Relaxed structures: I4/mcm W5Si3(110) on P-3m1 HfTe2(0001)

4 cells of W5Si3(110) on 10 of HfTe2(0001), with [1-1-3] along [5-4-10]; the film is strained by +4.6% and −2.7% in the plane and −0.7% along its normal. The learned potential PET-MAD placed the film on the substrate, for up to three pairs of terminations. DFT then relaxed up to 6 Å on each side of the interface, with the rest of the substrate held and the rest of the film rigid, and the same atoms of each slab alone.

The interface (20 Hf, 48 Si, 40 Te and 80 W atoms), relaxed in r2SCAN+rVV10:
188
Lattice="-1.982 10.2989 0 -11.8922 -6.8659 0 0 0 38.4" pbc="T T F"
Te -9.913 -5.724 6.502
Te -11.895 -2.291 6.502
Te -7.931 -2.291 6.502
Te -3.967 -2.292 6.502
Te -9.913 1.142 6.502
Te -5.949 1.141 6.502
Te -1.985 1.142 6.502
Te -7.931 4.574 6.502
Te -3.967 4.574 6.502
Te -1.985 8.007 6.502
Hf -9.914 -3.442 8.257
Hf -11.896 -0.009 8.257
Hf -7.932 -0.009 8.257
Hf -3.968 -0.009 8.257
Hf -9.914 3.424 8.257
Hf -5.95 3.424 8.257
Hf -1.986 3.424 8.257
Hf -7.932 6.857 8.257
Hf -3.968 6.857 8.257
Hf -1.986 10.29 8.257
Te -11.896 -4.578 10.004
Te -7.932 -4.578 10.004
Te -9.914 -1.145 10.004
Te -5.95 -1.145 10.004
Te -1.986 -1.145 10.004
Te -11.896 2.288 10.004
Te -7.932 2.288 10.004
Te -3.968 2.288 10.004
Te -5.95 5.721 10.004
Te -1.986 5.721 10.004
Te -11.877 4.565 13.136
Te -7.917 -2.293 13.207
Te -11.935 -2.217 13.246
Te -3.959 -2.284 13.336
Te -9.891 1.135 13.281
Te -2.058 1.161 13.285
Te -7.885 4.548 13.274
Te -1.962 8.037 13.297
Te -5.975 1.108 13.38
Te -3.977 4.627 13.401
Hf -11.864 -6.771 14.914
Hf -9.936 -3.472 14.86
Hf -6.01 -3.469 14.986
Hf -8.008 -0.108 15.03
Hf -11.851 0.063 15.024
Hf -1.922 3.432 15.007
Hf -9.937 3.475 14.953
Hf -3.986 -0.044 15.072
Hf -5.969 3.416 15.055
Hf -3.917 6.98 15.066
Te -11.847 -4.559 16.712
Te -8.013 -4.561 16.706
Te -9.978 -1.292 16.792
Te -6.046 -1.244 16.84
Te -1.869 -1.009 16.837
Te -7.967 2.212 16.779
Te -3.971 2.284 16.81
Te -11.88 2.427 16.793
Te -5.907 5.747 16.794
Te -1.947 5.78 16.804
Si -3.925 -1.149 19.422
Si -10.86 0.572 19.402
Si -1.432 3.157 19.406
W -10.831 3.365 19.449
Si -8.394 4.834 19.399
W -6.253 -2.466 19.476
W -10.931 -2.213 19.476
W -1.611 0.207 19.493
W -3.731 1.699 19.507
W -8.552 2.073 19.503
W -1.306 5.928 19.499
W -6.107 6.33 19.509
W -11.329 -5.05 20.311
W -8.404 -4.116 20.309
W -8.835 -0.717 20.375
W -5.915 0.2 20.378
W -12.884 1.855 20.371
W -6.37 3.541 20.39
W -3.46 4.455 20.389
W -3.917 7.802 20.381
Si -10.128 -2.854 21.701
Si -7.171 -2.107 21.72
Si -0.68 -0.197 21.72
Si -7.67 1.473 21.719
Si -4.657 2.209 21.725
Si -11.59 3.983 21.701
Si -5.177 5.787 21.718
Si -2.16 6.53 21.723
W -12.685 -2.676 21.773
W -4.608 -2.171 21.774
W -11.488 -0.498 21.769
W -3.241 -0.117 21.778
W -10.236 1.632 21.766
W -2.102 2.103 21.766
W -9.037 3.81 21.759
W -7.73 5.905 21.751
W -8.868 -0.775 23.047
W -5.925 0.211 23.045
W -12.859 1.914 23.049
W -6.387 3.505 23.039
W -3.445 4.497 23.044
W -3.91 7.791 23.041
W -11.342 -5.068 23.051
W -8.402 -4.096 23.05
Si -3.926 -1.146 24.022
Si -10.863 0.572 24.02
Si -1.45 3.135 24.018
Si -8.383 4.871 24.01
W -6.327 -2.51 24.086
W -10.937 -2.351 24.081
W -1.526 0.214 24.084
W -3.845 1.775 24.088
W -8.47 1.949 24.084
W -10.789 3.493 24.083
W -1.367 6.06 24.09
W -5.993 6.23 24.082
Si -9.875 -4.579 25.095
Si -8.633 -2.433 25.093
Si -7.397 -0.287 25.095
Si -6.156 1.858 25.093
Si -13.093 3.574 25.093
Si -4.92 4.004 25.095
Si -3.678 6.149 25.093
Si -2.442 8.295 25.095
W -12.195 -4.503 26.099
W -5.075 -0.364 26.098
W -9.718 -0.212 26.099
W -12.012 1.353 26.098
W -2.597 3.927 26.098
W -7.24 4.079 26.099
W -9.534 5.644 26.098
W -4.763 8.371 26.099
Si -12.104 -1.577 26.201
Si -2.689 0.998 26.201
Si -9.626 2.715 26.201
Si -7.149 7.006 26.201
W -10.099 -2.937 27.113
W -7.17 -1.931 27.114
W -0.684 -0.363 27.113
W -7.622 1.354 27.113
W -4.692 2.36 27.114
W -11.629 4.077 27.114
W -5.144 5.645 27.113
W -2.215 6.652 27.114
W -4.537 -2.225 28.424
W -11.474 -0.509 28.424
W -3.319 -0.072 28.423
W -10.256 1.645 28.423
W -2.06 2.066 28.424
W -8.997 3.783 28.424
W -0.842 4.22 28.423
W -7.779 5.936 28.423
Si -11.383 -5.003 28.476
Si -8.367 -4.164 28.473
Si -8.905 -0.712 28.476
Si -5.889 0.128 28.473
Si -12.827 1.844 28.473
Si -6.428 3.58 28.476
Si -3.412 4.419 28.473
Si -3.95 7.871 28.476
W -10.14 -2.889 29.857
W -7.13 -1.98 29.852
W -0.725 -0.314 29.857
W -7.662 1.403 29.857
W -4.652 2.311 29.852
W -11.589 4.027 29.852
W -5.185 5.694 29.857
W -2.175 6.602 29.852
W -12.211 -4.502 30.781
Si -12.105 -1.58 30.798
W -5.064 -0.361 30.777
W -9.733 -0.211 30.781
Si -2.69 0.995 30.798
W -12.001 1.355 30.777
Si -9.627 2.711 30.798
W -2.586 3.93 30.777
W -7.256 4.081 30.781
W -9.524 5.646 30.777
Si -7.149 7.002 30.798
W -4.778 8.372 30.781
Si -9.877 -4.579 31.866
Si -8.635 -2.436 31.906
Si -7.4 -0.288 31.866
Si -6.157 1.855 31.906
Si -13.094 3.572 31.906
Si -4.922 4.003 31.866
Si -3.68 6.147 31.906
Si -2.445 8.294 31.866

The strained slab of I4/mcm W5Si3(110) alone (48 Si and 80 W atoms), relaxed in r2SCAN+rVV10:
128
Lattice="-1.982 10.2989 0 -11.8922 -6.8659 0 0 0 25.6" pbc="T T F"
Si -3.926 -1.147 6.467
Si -10.863 0.57 6.466
Si -1.449 3.145 6.467
Si -8.385 4.861 6.466
W -6.244 -2.597 6.738
W -11.025 -2.266 6.739
W -1.61 0.308 6.739
W -3.767 1.695 6.738
W -8.547 2.024 6.739
W -10.704 3.411 6.738
W -1.291 5.986 6.738
W -6.069 6.315 6.739
W -11.318 -5.036 7.557
W -8.425 -4.122 7.556
W -8.841 -0.745 7.557
W -5.948 0.169 7.556
W -12.885 1.886 7.556
W -6.363 3.546 7.557
W -3.47 4.461 7.556
W -3.885 7.837 7.557
Si -10.101 -2.801 8.927
W -12.68 -2.679 8.925
W -4.587 -2.188 8.925
Si -7.165 -2.066 8.928
W -11.525 -0.471 8.924
Si -0.686 -0.226 8.928
W -3.264 -0.104 8.925
Si -7.624 1.491 8.928
W -10.202 1.612 8.925
W -2.11 2.104 8.924
Si -4.688 2.225 8.928
W -9.047 3.82 8.924
Si -11.625 3.941 8.928
Si -5.146 5.782 8.928
W -7.724 5.903 8.925
Si -2.21 6.516 8.929
W -11.345 -5.065 10.252
W -8.401 -4.092 10.252
W -8.868 -0.775 10.252
W -5.923 0.199 10.252
W -12.86 1.915 10.252
W -6.39 3.517 10.252
W -3.446 4.49 10.252
W -3.913 7.808 10.252
Si -3.927 -1.146 11.195
Si -10.864 0.571 11.195
Si -1.45 3.146 11.195
Si -8.386 4.862 11.195
W -6.322 -2.524 11.267
W -10.946 -2.341 11.266
W -1.531 0.233 11.266
W -3.845 1.768 11.267
W -8.469 1.95 11.266
W -10.782 3.484 11.267
W -1.367 6.059 11.267
W -5.991 6.241 11.266
Si -9.874 -4.578 12.287
Si -8.633 -2.433 12.285
Si -7.397 -0.287 12.287
Si -6.155 1.858 12.285
Si -13.092 3.575 12.285
Si -4.919 4.005 12.287
Si -3.678 6.15 12.285
Si -2.442 8.296 12.287
W -12.195 -4.502 13.291
W -5.074 -0.363 13.29
W -9.717 -0.211 13.291
W -12.012 1.353 13.29
W -2.597 3.928 13.29
W -7.24 4.08 13.291
W -9.534 5.644 13.29
W -4.762 8.371 13.291
Si -12.103 -1.576 13.393
Si -2.689 0.999 13.393
Si -9.626 2.715 13.393
Si -7.148 7.007 13.393
W -10.099 -2.937 14.304
W -7.169 -1.93 14.306
W -0.684 -0.362 14.304
W -7.621 1.355 14.304
W -4.692 2.361 14.306
W -11.629 4.078 14.306
W -5.144 5.646 14.304
W -2.214 6.652 14.306
W -4.537 -2.224 15.615
W -11.474 -0.508 15.615
W -3.319 -0.071 15.614
W -10.256 1.645 15.614
W -2.059 2.067 15.615
W -8.996 3.783 15.615
W -0.841 4.22 15.614
W -7.778 5.937 15.614
Si -11.383 -5.002 15.667
Si -8.367 -4.163 15.664
Si -8.905 -0.711 15.667
Si -5.889 0.128 15.664
Si -12.826 1.845 15.664
Si -6.427 3.58 15.667
Si -3.412 4.42 15.664
Si -3.95 7.872 15.667
W -10.139 -2.888 17.048
W -7.129 -1.98 17.044
W -0.725 -0.313 17.048
W -7.662 1.403 17.048
W -4.652 2.311 17.044
W -11.589 4.028 17.044
W -5.184 5.694 17.048
W -2.174 6.603 17.044
W -12.211 -4.501 17.973
Si -12.104 -1.579 17.99
W -5.064 -0.361 17.969
W -9.733 -0.21 17.973
Si -2.69 0.995 17.99
W -12.001 1.356 17.969
Si -9.627 2.712 17.99
W -2.586 3.93 17.969
W -7.256 4.081 17.973
W -9.523 5.647 17.969
Si -7.149 7.003 17.99
W -4.778 8.373 17.973
Si -9.877 -4.579 19.058
Si -8.634 -2.435 19.097
Si -7.399 -0.287 19.058
Si -6.157 1.856 19.097
Si -13.094 3.573 19.097
Si -4.922 4.004 19.058
Si -3.679 6.147 19.097
Si -2.444 8.295 19.058

The interface (20 Hf, 48 Si, 40 Te and 80 W atoms), relaxed in r2SCAN+rVV10:
188
Lattice="-1.982 10.2989 0 -11.8922 -6.8659 0 0 0 40.32" pbc="T T F"
Te -9.913 -5.724 7.416
Te -11.895 -2.291 7.416
Te -7.931 -2.291 7.416
Te -3.967 -2.292 7.416
Te -9.913 1.142 7.416
Te -5.949 1.141 7.416
Te -1.985 1.142 7.416
Te -7.931 4.574 7.416
Te -3.967 4.574 7.416
Te -1.985 8.007 7.416
Hf -9.914 -3.442 9.17
Hf -11.896 -0.009 9.17
Hf -7.932 -0.009 9.17
Hf -3.968 -0.009 9.17
Hf -9.914 3.424 9.17
Hf -5.95 3.424 9.17
Hf -1.986 3.424 9.17
Hf -7.932 6.857 9.17
Hf -3.968 6.857 9.17
Hf -1.986 10.29 9.17
Te -11.896 -4.578 10.918
Te -7.932 -4.578 10.918
Te -9.914 -1.145 10.918
Te -5.95 -1.145 10.918
Te -1.986 -1.145 10.918
Te -11.896 2.288 10.918
Te -7.932 2.288 10.918
Te -3.968 2.288 10.918
Te -5.95 5.721 10.918
Te -1.986 5.721 10.918
Te -5.889 8.012 13.959
Te -8.014 -2.341 14.192
Te -6.03 1.21 14.152
Te -1.996 1.344 14.19
Te -11.838 4.536 14.173
Te -7.903 4.514 14.151
Te -3.875 4.499 14.334
Te -1.796 7.857 14.296
Te -10.014 1.066 14.414
Te -12.068 -2.221 14.542
Hf -3.963 -0.004 15.678
Hf -0.077 -0.043 15.703
Hf -7.778 6.871 15.727
Hf -3.999 6.909 15.799
Hf -10.06 -3.497 15.872
Hf -7.896 -0.063 15.892
Hf -9.826 3.441 15.928
Hf -5.916 3.482 15.972
Hf -2.087 3.342 16.425
Hf -11.809 0.029 16.508
Te -5.86 -1.228 17.481
Te -2.017 -1.098 17.478
Te -7.772 -4.444 17.616
Te -11.812 -4.858 17.735
Te -7.927 2.23 17.721
Te -11.954 2.642 17.74
Te -5.922 5.862 17.69
Te -9.69 -1.437 17.773
Te -4.252 2.002 17.793
Te -2.211 5.857 17.854
Si -11.22 0.484 19.465
Si -1.782 3.215 19.484
Si -4.208 -1.193 19.655
Si -8.656 4.759 19.7
Si -10.103 -4.542 20.533
Si -7.606 -0.258 20.508
W -7.577 2.594 20.51
Si -5.158 3.995 20.52
Si -2.701 8.316 20.485
W -7.74 -3.27 20.623
W -9.982 -1.685 20.558
W -0.572 1.004 20.558
W -5.192 1.088 20.566
W -12.203 2.805 20.554
W -2.779 5.403 20.572
W -5.144 6.929 20.552
W -9.624 1.079 21.405
W -12.092 -3.153 21.457
W -5.733 -1.717 21.526
W -2.62 -0.53 21.483
W -12.633 0.037 21.472
W -3.18 2.594 21.474
W -10.201 4.266 21.518
W -7.108 5.413 21.498
W -5.821 2.943 22.849
Si -8.375 3.053 22.845
W -3.351 7.242 22.835
W -2.054 9.339 22.846
W -10.778 -5.636 22.856
Si -6.933 -3.711 22.892
W -9.47 -3.543 22.874
W -8.312 -1.338 22.852
Si -10.852 -1.186 22.85
Si -4.462 0.606 22.865
W -7.004 0.751 22.863
Si -1.412 1.421 22.87
Si -11.41 2.256 22.854
Si -1.964 4.902 22.866
W -4.509 5.03 22.865
Si -5.884 7.388 22.869
W -12.112 -3.226 24.186
W -5.658 -1.66 24.198
W -2.715 -0.647 24.175
W -12.593 0.064 24.191
W -9.645 1.049 24.175
W -3.179 2.649 24.188
W -10.114 4.324 24.195
W -7.166 5.335 24.186
Si -10.129 -4.599 25.125
Si -7.653 -0.299 25.121
Si -5.177 3.987 25.125
Si -2.702 8.286 25.112
W -7.744 -3.222 25.216
W -10.035 -1.661 25.219
W -0.62 0.914 25.219
W -5.267 1.069 25.216
W -7.557 2.63 25.219
W -12.204 2.786 25.216
W -2.789 5.361 25.216
W -5.08 6.921 25.219
Si -12.359 -1.584 26.216
Si -4.185 -1.155 26.218
Si -11.122 0.562 26.218
Si -2.944 0.99 26.216
Si -9.881 2.707 26.216
Si -1.708 3.136 26.218
Si -8.645 4.853 26.218
Si -7.404 6.998 26.216
W -11.278 -3.806 27.222
W -6.506 -1.079 27.222
W -8.8 0.485 27.222
W -4.029 3.212 27.222
W -6.323 4.776 27.222
W -10.966 4.929 27.222
W -1.551 7.503 27.222
W -3.845 9.068 27.222
Si -8.892 -2.444 27.325
Si -6.414 1.847 27.325
Si -13.351 3.564 27.325
Si -3.937 6.138 27.325
W -6.886 -3.801 28.233
W -10.896 -1.086 28.232
W -4.408 0.49 28.233
W -1.481 1.489 28.232
W -11.345 2.207 28.233
W -8.419 3.206 28.232
W -1.931 4.781 28.233
W -5.941 7.497 28.232
W -10.726 -5.681 29.568
W -9.535 -3.5 29.559
Si -12.098 -3.319 29.579
Si -5.686 -1.577 29.579
W -8.248 -1.39 29.568
Si -2.684 -0.744 29.579
Si -12.623 0.139 29.579
W -7.058 0.791 29.559
Si -9.621 0.972 29.579
Si -3.209 2.714 29.579
W -5.771 2.901 29.568
Si -10.146 4.431 29.579
W -4.58 5.082 29.559
Si -7.143 5.263 29.579
W -3.293 7.193 29.568
W -2.103 9.373 29.559
W -6.955 -3.834 30.959
W -10.827 -1.055 30.96
W -4.477 0.458 30.959
W -1.412 1.52 30.96
W -11.414 2.174 30.959
W -8.349 3.236 30.96
W -2 4.749 30.959
W -5.872 7.527 30.96
W -11.279 -3.775 31.857
W -6.514 -1.095 31.852
W -8.802 0.516 31.857
W -4.036 3.196 31.852
W -6.324 4.808 31.857
W -10.973 4.912 31.852
W -1.559 7.487 31.852
W -3.847 9.099 31.857
Si -8.895 -2.457 31.971
Si -6.418 1.834 31.971
Si -13.355 3.551 31.971
Si -3.94 6.125 31.971
Si -12.369 -1.58 32.9
Si -2.954 0.995 32.9
Si -9.891 2.711 32.9
Si -7.414 7.003 32.9

The strained slab of I4/mcm W5Si3(110) alone (48 Si and 80 W atoms), relaxed in r2SCAN+rVV10:
128
Lattice="-1.982 10.2989 0 -11.8922 -6.8659 0 0 0 26.88" pbc="T T F"
Si -4.181 -1.156 6.797
Si -11.118 0.56 6.797
Si -1.703 3.135 6.797
Si -8.64 4.852 6.797
Si -10.127 -4.597 7.651
Si -7.65 -0.305 7.651
Si -5.172 3.986 7.651
Si -2.695 8.278 7.651
W -7.764 -3.261 7.848
W -10.016 -1.624 7.847
W -5.287 1.03 7.848
W -0.601 0.95 7.847
W -12.224 2.747 7.848
W -7.538 2.667 7.847
W -2.809 5.322 7.848
W -5.061 6.958 7.847
W -12.075 -3.147 8.705
W -5.7 -1.745 8.704
W -2.66 -0.572 8.705
W -12.637 -0.028 8.705
W -9.597 1.145 8.705
W -3.223 2.546 8.704
W -10.159 4.263 8.704
W -7.12 5.436 8.705
W -10.789 -5.623 10.068
Si -6.922 -3.699 10.1
W -9.464 -3.559 10.064
W -8.311 -1.331 10.067
Si -10.853 -1.194 10.101
Si -4.445 0.592 10.099
W -6.986 0.732 10.064
Si -1.438 1.381 10.101
Si -11.382 2.308 10.1
W -5.833 2.96 10.067
Si -8.375 3.098 10.101
Si -1.967 4.883 10.099
W -4.509 5.024 10.064
W -3.356 7.251 10.067
Si -5.898 7.389 10.101
W -2.031 9.315 10.064
W -12.118 -3.233 11.411
W -5.658 -1.659 11.411
W -2.704 -0.658 11.411
W -12.595 0.058 11.411
W -9.641 1.058 11.411
W -3.181 2.632 11.411
W -10.118 4.349 11.411
W -7.163 5.349 11.411
Si -10.126 -4.589 12.34
Si -7.648 -0.298 12.34
Si -5.17 3.993 12.34
Si -2.693 8.285 12.34
W -7.742 -3.225 12.436
W -10.032 -1.665 12.439
W -0.618 0.91 12.439
W -5.264 1.066 12.436
W -7.555 2.626 12.439
W -12.201 2.782 12.436
W -2.787 5.357 12.436
W -5.077 6.918 12.439
Si -12.356 -1.588 13.437
Si -4.183 -1.158 13.439
Si -11.12 0.558 13.439
Si -2.941 0.987 13.437
Si -9.879 2.703 13.437
Si -1.705 3.133 13.439
Si -8.642 4.849 13.439
Si -7.401 6.994 13.437
W -11.275 -3.81 14.442
W -6.504 -1.083 14.443
W -8.798 0.481 14.442
W -4.026 3.208 14.443
W -6.32 4.772 14.442
W -10.963 4.925 14.443
W -1.548 7.499 14.443
W -3.842 9.064 14.442
Si -8.889 -2.448 14.545
Si -6.412 1.843 14.545
Si -13.349 3.56 14.545
Si -3.934 6.135 14.545
W -6.883 -3.805 15.453
W -10.894 -1.089 15.453
W -4.406 0.486 15.453
W -1.479 1.485 15.453
W -11.343 2.203 15.453
W -8.416 3.202 15.453
W -1.928 4.777 15.453
W -5.939 7.493 15.453
W -10.723 -5.685 16.788
W -9.533 -3.504 16.78
Si -12.096 -3.323 16.799
Si -5.684 -1.581 16.8
W -8.246 -1.394 16.788
Si -2.681 -0.748 16.799
Si -12.621 0.136 16.8
W -7.055 0.787 16.78
Si -9.618 0.968 16.799
Si -3.206 2.71 16.8
W -5.768 2.898 16.788
Si -10.143 4.427 16.8
W -4.578 5.078 16.78
Si -7.141 5.259 16.799
W -3.291 7.189 16.788
W -2.1 9.37 16.78
W -6.952 -3.837 18.18
W -10.824 -1.059 18.181
W -4.475 0.454 18.18
W -1.409 1.516 18.181
W -11.412 2.17 18.18
W -8.347 3.232 18.181
W -1.997 4.745 18.18
W -5.869 7.524 18.181
W -11.277 -3.778 19.077
W -6.511 -1.099 19.073
W -8.799 0.513 19.077
W -4.034 3.192 19.073
W -6.322 4.804 19.077
W -10.971 4.908 19.073
W -1.556 7.483 19.073
W -3.844 9.095 19.077
Si -8.893 -2.461 19.192
Si -6.415 1.83 19.192
Si -13.352 3.547 19.192
Si -3.938 6.122 19.192
Si -12.366 -1.583 20.121
Si -2.951 0.991 20.121
Si -9.889 2.708 20.121
Si -7.411 6.999 20.121

The interface (20 Hf, 48 Si, 40 Te and 80 W atoms), relaxed in r2SCAN+rVV10:
188
Lattice="-1.982 10.2989 0 -11.8922 -6.8659 0 0 0 40.32" pbc="T T F"
Te -9.913 -5.724 7.441
Te -11.895 -2.291 7.441
Te -7.931 -2.291 7.441
Te -3.967 -2.292 7.441
Te -9.913 1.142 7.441
Te -5.949 1.141 7.441
Te -1.985 1.142 7.441
Te -7.931 4.574 7.441
Te -3.967 4.574 7.441
Te -1.985 8.007 7.441
Hf -9.914 -3.442 9.195
Hf -11.896 -0.009 9.195
Hf -7.932 -0.009 9.195
Hf -3.968 -0.009 9.195
Hf -9.914 3.424 9.195
Hf -5.95 3.424 9.195
Hf -1.986 3.424 9.195
Hf -7.932 6.857 9.195
Hf -3.968 6.857 9.195
Hf -1.986 10.29 9.195
Te -11.896 -4.578 10.942
Te -7.932 -4.578 10.942
Te -9.914 -1.145 10.942
Te -5.95 -1.145 10.942
Te -1.986 -1.145 10.942
Te -11.896 2.288 10.942
Te -7.932 2.288 10.942
Te -3.968 2.288 10.942
Te -5.95 5.721 10.942
Te -1.986 5.721 10.942
Te -5.936 1.125 14.11
Te -11.896 -2.289 14.23
Te -7.944 -2.313 14.159
Te -9.915 1.135 14.203
Te -2.005 1.157 14.213
Te -11.888 4.571 14.152
Te -7.937 4.574 14.195
Te -3.967 4.606 14.153
Te -5.948 8.004 14.25
Te -2.001 8.015 14.161
Hf -9.893 -3.492 15.924
Hf -5.986 -3.429 15.929
Hf -11.939 0.018 15.922
Hf -7.873 -0.032 15.872
Hf -4.016 0.035 15.935
Hf -13.848 3.429 15.897
Hf -9.926 3.426 15.921
Hf -5.914 3.386 15.856
Hf -2.042 3.46 15.928
Hf -3.92 6.857 15.94
Te -11.953 -4.578 17.634
Te -9.893 -1.139 17.594
Te -1.995 -1.093 17.633
Te -7.9 2.271 17.618
Te -5.958 5.664 17.612
Te -5.972 -1.163 17.718
Te -11.9 2.291 17.706
Te -3.996 2.302 17.729
Te -9.921 5.698 17.719
Te -1.984 5.734 17.735
Si -9.891 -1.036 20.399
Si -1.685 -0.627 20.429
Si -8.702 1.114 20.44
Si -0.454 1.495 20.418
Si -7.446 3.292 20.412
Si -6.199 5.387 20.426
Si -4.936 7.527 20.431
Si -11.103 -3.193 20.456
Si -7.66 -4.036 21.378
Si -5.186 0.256 21.399
Si -12.125 1.95 21.378
Si -2.717 4.517 21.395
W -10.005 -5.418 21.501
W -5.314 -2.659 21.487
W -7.534 -1.124 21.488
W -12.256 -0.965 21.485
W -2.83 1.624 21.477
W -5.065 3.145 21.482
W -9.784 3.337 21.509
W -2.578 7.436 21.493
W -9.601 -2.696 22.43
W -3.23 -1.083 22.396
W -10.188 0.612 22.437
W -7.144 1.594 22.388
W -0.76 3.187 22.398
W -7.7 4.93 22.438
W -4.669 5.857 22.408
W -2.175 10.149 22.438
Si -10.869 -4.937 23.784
W -7.007 -3.004 23.794
Si -11.415 -1.456 23.782
W -5.835 -0.798 23.792
Si -8.375 -0.632 23.784
W -12.782 0.916 23.796
Si -1.99 1.13 23.778
W -4.54 1.289 23.791
Si -8.915 2.848 23.787
W -11.466 2.996 23.799
W -3.361 3.487 23.79
Si -5.913 3.642 23.78
W -10.303 5.215 23.797
W -2.064 5.574 23.79
Si -6.433 7.15 23.779
Si -3.447 7.932 23.78
W -9.664 -2.676 25.129
W -3.189 -1.123 25.128
W -0.252 -0.106 25.131
W -10.124 0.587 25.131
W -7.185 1.614 25.128
W -0.71 3.162 25.126
W -7.646 4.885 25.133
W -4.708 5.903 25.13
Si -7.666 -4.048 26.047
Si -5.189 0.243 26.047
Si -12.126 1.96 26.047
Si -2.711 4.534 26.047
W -10.047 -5.413 26.149
W -5.279 -2.683 26.146
W -7.57 -1.122 26.149
W -12.216 -0.966 26.146
W -2.802 1.608 26.146
W -5.092 3.169 26.149
W -9.739 3.325 26.146
W -2.615 7.46 26.149
Si -11.135 -3.191 27.148
Si -9.894 -1.046 27.146
Si -1.72 -0.616 27.148
Si -8.657 1.101 27.148
Si -0.479 1.529 27.146
Si -7.416 3.246 27.146
Si -6.18 5.392 27.148
Si -4.938 7.537 27.146
W -8.812 -3.27 28.152
Si -6.425 -1.907 28.231
W -4.04 -0.535 28.154
W -6.334 1.021 28.152
W -10.977 1.181 28.154
Si -3.948 2.384 28.231
W -13.271 2.738 28.152
W -1.562 3.756 28.154
Si -10.885 4.1 28.231
W -3.857 5.312 28.152
W -8.499 5.473 28.154
Si -1.47 6.675 28.231
W -10.9 -4.872 29.169
W -11.362 -1.513 29.173
W -8.423 -0.581 29.169
W -1.948 1.062 29.173
W -8.885 2.778 29.173
W -5.945 3.71 29.169
W -6.407 7.07 29.173
W -3.468 8.001 29.169
W -7.073 -2.952 30.494
Si -9.707 -2.851 30.501
Si -3.145 -0.971 30.503
W -5.777 -0.858 30.494
Si -10.082 0.746 30.503
W -12.714 0.858 30.494
W -4.596 1.339 30.494
Si -7.229 1.44 30.501
W -11.533 3.056 30.494
Si -0.667 3.321 30.503
W -3.299 3.433 30.494
Si -7.605 5.037 30.503
W -10.236 5.15 30.494
W -2.118 5.631 30.494
Si -4.752 5.731 30.501
Si -2.274 10.023 30.501
W -10.867 -4.984 31.849
W -11.395 -1.398 31.848
W -8.39 -0.693 31.849
W -1.981 1.176 31.848
W -8.918 2.893 31.848
W -5.912 3.599 31.849
W -6.44 7.184 31.848
W -3.435 7.89 31.849
W -8.749 -3.396 32.691
W -4.118 -0.4 32.688
W -6.272 0.896 32.691
W -11.055 1.316 32.688
W -13.209 2.612 32.691
W -1.641 3.891 32.688
W -3.794 5.187 32.691
W -8.578 5.607 32.688
Si -6.426 -1.907 32.935
Si -3.948 2.384 32.935
Si -10.885 4.1 32.935
Si -1.471 6.675 32.935

The strained slab of I4/mcm W5Si3(110) alone (48 Si and 80 W atoms), relaxed in r2SCAN+rVV10:
128
Lattice="-1.982 10.2989 0 -11.8922 -6.8659 0 0 0 25.6" pbc="T T F"
Si -11.134 -3.193 6.584
Si -9.895 -1.048 6.571
Si -1.719 -0.619 6.584
Si -8.656 1.098 6.584
Si -0.481 1.527 6.571
Si -7.418 3.243 6.571
Si -6.179 5.389 6.584
Si -4.94 7.535 6.571
Si -7.665 -4.052 7.536
Si -5.188 0.239 7.536
Si -12.125 1.956 7.536
Si -2.71 4.531 7.536
W -10.026 -5.41 7.657
W -5.305 -2.693 7.657
W -7.548 -1.119 7.657
W -12.243 -0.977 7.657
W -2.828 1.598 7.657
W -5.071 3.172 7.657
W -9.765 3.315 7.657
W -2.593 7.464 7.657
W -9.624 -2.716 8.598
W -3.229 -1.096 8.598
W -10.166 0.62 8.598
W -7.147 1.576 8.598
W -0.752 3.195 8.598
W -7.689 4.911 8.598
W -4.669 5.867 8.598
W -2.192 10.158 8.598
W -7.017 -3.008 9.949
W -5.836 -0.804 9.949
W -12.773 0.913 9.949
W -4.54 1.283 9.949
W -11.477 2.999 9.949
W -3.359 3.488 9.949
W -10.296 5.204 9.949
W -2.062 5.574 9.949
Si -10.859 -4.941 9.952
Si -11.409 -1.446 9.951
Si -8.382 -0.65 9.952
Si -1.994 1.129 9.951
Si -8.931 2.845 9.951
Si -5.904 3.642 9.952
Si -6.454 7.136 9.951
Si -3.426 7.933 9.952
W -9.668 -2.682 11.293
W -3.186 -1.13 11.293
W -0.254 -0.107 11.293
W -10.123 0.587 11.293
W -7.191 1.61 11.293
W -0.708 3.161 11.293
W -7.645 4.878 11.293
W -4.713 5.901 11.293
Si -7.667 -4.051 12.211
Si -5.19 0.24 12.211
Si -12.127 1.956 12.211
Si -2.712 4.531 12.211
W -10.048 -5.417 12.313
W -5.28 -2.686 12.31
W -7.571 -1.126 12.313
W -12.217 -0.97 12.31
W -2.803 1.605 12.31
W -5.093 3.166 12.313
W -9.74 3.321 12.31
W -2.616 7.457 12.313
Si -11.136 -3.194 13.312
Si -9.895 -1.049 13.31
Si -1.721 -0.619 13.312
Si -8.658 1.097 13.312
Si -0.48 1.526 13.31
Si -7.417 3.242 13.31
Si -6.181 5.388 13.312
Si -4.939 7.534 13.31
W -8.813 -3.273 14.316
W -4.041 -0.539 14.318
W -6.335 1.018 14.316
W -10.978 1.178 14.318
W -13.272 2.734 14.316
W -1.564 3.753 14.318
W -3.858 5.309 14.316
W -8.501 5.469 14.318
Si -6.427 -1.911 14.395
Si -3.949 2.38 14.395
Si -10.886 4.097 14.395
Si -1.472 6.672 14.395
W -10.902 -4.875 15.332
W -11.363 -1.516 15.337
W -8.424 -0.584 15.332
W -1.949 1.059 15.337
W -8.886 2.775 15.337
W -5.946 3.707 15.332
W -6.408 7.066 15.337
W -3.469 7.998 15.332
W -7.075 -2.955 16.658
Si -9.708 -2.854 16.665
Si -3.146 -0.974 16.667
W -5.778 -0.861 16.658
Si -10.083 0.742 16.667
W -12.715 0.855 16.658
W -4.597 1.336 16.658
Si -7.231 1.437 16.665
W -11.534 3.053 16.658
Si -0.668 3.317 16.667
W -3.3 3.43 16.658
Si -7.606 5.034 16.667
W -10.238 5.146 16.658
W -2.119 5.627 16.658
Si -4.753 5.728 16.665
Si -2.276 10.019 16.665
W -10.868 -4.987 18.013
W -11.396 -1.402 18.012
W -8.391 -0.696 18.013
W -1.982 1.173 18.012
W -8.919 2.889 18.012
W -5.913 3.595 18.013
W -6.441 7.181 18.012
W -3.436 7.886 18.013
W -8.75 -3.399 18.855
W -4.119 -0.404 18.852
W -6.273 0.892 18.855
W -11.056 1.313 18.852
W -13.21 2.609 18.855
W -1.642 3.887 18.852
W -3.795 5.184 18.855
W -8.579 5.604 18.852
Si -6.427 -1.911 19.099
Si -3.949 2.38 19.099
Si -10.886 4.097 19.099
Si -1.472 6.672 19.099
